Relaxed structures: Ca2Zn6Si3

One point defect at a time was put into Ca2Zn6Si3: Ca vacancy; Si-on-Zn antisite (4-fold site); Ca-on-Zn antisite (7-fold site). The perfect cell has 33 atoms. Its lattice was held, and the atoms relaxed.

Ca2Zn6Si3 (P31m), relaxed in r2SCAN:
{"group": "P31m", "cell": {"a": 7.455, "c": 4.107}, "sites": [["Ca", "2b", "1/3", "2/3", 0], ["Si", "3c", 0, 0.6362, 0.5001], ["Zn", "3c", 0, 0.304, 0.4998], ["Zn", "3c", 0, 0.8082, 0.0001]]}

A neutral Ca vacancy in Ca2Zn6Si3 (P31m), 33-atom cell, relaxed in r2SCAN:
{"group": "R3", "cell": {"a": 12.912, "c": 12.321}, "sites": [["Ca", "3a", 0, 0, 0.0028], ["Ca", "3a", 0, 0, 0.6648], ["Ca", "9b", 0.0017, 0.6678, 0.3333], ["Si", "9b", 0.0912, 0.8786, 0.1665], ["Si", "9b", 0.0917, 0.8803, 0.5005], ["Si", "9b", 0.0918, 0.8791, 0.8332], ["Zn", "9b", 0.0602, 0.2601, 0.3334], ["Zn", "9b", 0.0614, 0.2691, 0.6664], ["Zn", "9b", 0.0622, 0.4619, 0.667], ["Zn", "9b", 0.2018, 0.4339, 0.5024], ["Zn", "9b", 0.2041, 0.4371, 0.8358], ["Zn", "9b", 0.2047, 0.4368, 0.1613]]}

A neutral Ca vacancy in Ca2Zn6Si3 (P31m), 33-atom cell, relaxed in PBEsol:
{"group": "R3", "cell": {"a": 12.823, "c": 12.207}, "sites": [["Ca", "3a", 0, 0, 0.332], ["Ca", "3a", 0, 0, 0.6688], ["Ca", "9b", 0.0015, 0.6676, 0], ["Si", "9b", 0.0887, 0.8778, 0.8333], ["Si", "9b", 0.0891, 0.8791, 0.167], ["Si", "9b", 0.0896, 0.8781, 0.4999], ["Zn", "9b", 0.0606, 0.2602, 0.0001], ["Zn", "9b", 0.0613, 0.2685, 0.333], ["Zn", "9b", 0.0627, 0.4623, 0.3337], ["Zn", "9b", 0.2001, 0.4329, 0.1688], ["Zn", "9b", 0.2017, 0.4355, 0.5011], ["Zn", "9b", 0.2022, 0.4351, 0.8295]]}

A neutral Si-on-Zn antisite (4-fold site) in Ca2Zn6Si3 (P31m), 33-atom cell, relaxed in r2SCAN:
33
Lattice="7.4545 0 4.107 -3.7273 6.4558 4.107 -3.7273 -6.4558 4.107" pbc="T T T"
Zn -1.133 -1.97 2.041
Zn 2.273 -0.003 2.041
Zn -1.131 1.96 2.001
Zn -3.01 -5.213 4.116
Ca 0.007 -4.309 4.119
Ca 3.728 -2.16 4.119
Zn 0.704 -1.219 4.097
Zn -1.438 0.017 4.091
Zn 6.02 0 4.116
Zn 0.704 1.254 4.091
Ca -3.72 2.144 4.112
Ca 0.004 4.294 4.112
Zn -3.018 5.227 4.112
Zn -1.165 -1.975 6.072
Zn 2.293 0.021 6.072
Zn 2.601 -4.506 6.224
Si -2.364 -4.1 6.155
Si 1.352 -2.342 6.184
Si -2.704 -0.001 6.156
Si 4.733 -0.002 6.155
Zn -1.132 1.96 6.157
Si 1.353 2.341 6.156
Si -2.362 4.092 6.162
Zn -5.157 0.023 6.27
Zn 2.559 4.478 6.27
Ca -0.011 -4.306 8.201
Ca 3.734 -2.143 8.201
Si 0.709 -1.227 8.21
Zn -1.435 -0.023 8.218
Zn 0.737 1.231 8.218
Si 1.352 -2.342 10.232
Si -2.713 -0.003 10.272
Si 1.359 2.348 10.272

A neutral Si-on-Zn antisite (4-fold site) in Ca2Zn6Si3 (P31m), 33-atom cell, relaxed in PBEsol:
33
Lattice="7.4032 0 4.0691 -3.7016 6.4114 4.0691 -3.7016 -6.4114 4.0691" pbc="T T T"
Zn -1.116 -1.939 2.024
Zn 2.237 -0.003 2.024
Zn -1.114 1.929 1.99
Zn -2.987 -5.172 4.079
Ca 0.005 -4.28 4.079
Ca 3.704 -2.144 4.079
Zn 0.703 -1.217 4.059
Zn -1.434 0.016 4.053
Zn 5.972 0 4.079
Zn 0.703 1.25 4.053
Ca -3.696 2.129 4.073
Ca 0.004 4.266 4.073
Zn -2.994 5.185 4.076
Zn -1.144 -1.943 6.022
Zn 2.255 0.019 6.022
Si -2.337 -4.053 6.099
Si 1.356 -2.348 6.12
Si -2.708 -0.001 6.098
Si 4.678 -0.003 6.099
Zn -1.114 1.93 6.097
Si 1.354 2.345 6.098
Si -2.335 4.044 6.106
Zn 2.592 -4.49 6.161
Zn -5.144 0.02 6.202
Zn 2.554 4.464 6.202
Ca -0.009 -4.273 8.127
Ca 3.705 -2.128 8.127
Si 0.706 -1.222 8.136
Zn -1.43 -0.021 8.143
Zn 0.734 1.228 8.143
Si 1.356 -2.348 10.148
Si -2.717 -0.002 10.179
Si 1.361 2.352 10.179

A neutral Ca-on-Zn antisite (7-fold site) in Ca2Zn6Si3 (P31m), 33-atom cell, relaxed in r2SCAN:
33
Lattice="7.4545 0 4.107 -3.7273 6.4558 4.107 -3.7273 -6.4558 4.107" pbc="T T T"
Zn -1.144 -1.962 2.044
Zn 2.272 0.009 2.044
Ca -1.014 1.756 2.07
Zn -2.913 -5.202 4.061
Zn 0.718 -1.243 4.101
Zn 5.962 -0.078 4.061
Zn -3.035 5.257 4.139
Zn -1.465 -0.097 4.162
Zn 0.816 1.22 4.162
Zn -1.14 1.975 6.005
Si -2.377 4.117 6.15
Si -2.134 -4.045 6.16
Si 1.354 -2.345 6.175
Zn -1.076 -1.888 6.154
Si 4.57 -0.174 6.16
Zn -5.207 0.032 6.183
Si -2.738 0.02 6.184
Zn 2.173 -0.012 6.154
Si 1.351 2.381 6.184
Zn 2.576 4.526 6.183
Zn 2.596 -4.497 6.275
Ca -0.011 -4.28 8.228
Ca -3.708 -2.104 8.213
Ca 3.712 -2.13 8.228
Zn 0.698 -1.209 8.194
Zn -1.438 0.017 8.21
Zn 0.705 1.254 8.21
Ca -3.671 2.185 8.201
Ca 3.676 2.159 8.213
Ca -0.057 4.272 8.201
Si -2.728 -0.007 10.237
Si 1.37 2.359 10.237
Si 1.307 -2.265 10.27

A neutral Ca-on-Zn antisite (7-fold site) in Ca2Zn6Si3 (P31m), 33-atom cell, relaxed in PBEsol:
33
Lattice="7.4032 0 4.0691 -3.7016 6.4114 4.0691 -3.7016 -6.4114 4.0691" pbc="T T T"
Zn -1.117 -1.921 2.028
Zn 2.222 0.007 2.028
Ca -0.992 1.718 2.05
Zn -2.881 -5.164 4.019
Zn 5.913 -0.087 4.019
Ca -3.718 -2.122 4.089
Zn 0.717 -1.243 4.061
Zn -1.46 -0.108 4.125
Zn 0.823 1.211 4.125
Ca 3.697 2.159 4.089
Zn -3.012 5.216 4.101
Zn -1.118 1.936 5.964
Si -2.113 -3.997 6.105
Si 1.357 -2.35 6.12
Zn -1.062 -1.853 6.112
Si 4.518 -0.169 6.105
Zn -5.196 0.034 6.113
Si -2.748 0.021 6.123
Zn 2.135 -0.007 6.112
Si 1.355 2.39 6.123
Si -2.344 4.06 6.09
Zn 2.569 4.516 6.113
Zn 2.587 -4.481 6.207
Ca -3.686 -2.093 8.135
Zn 0.695 -1.204 8.126
Zn -1.438 0.023 8.134
Zn 0.699 1.257 8.134
Ca 3.655 2.146 8.135
Ca -3.647 2.171 8.12
Ca -0.057 4.244 8.12
Si -2.744 0.001 10.142
Si 1.371 2.377 10.142
Si 1.316 -2.279 10.179
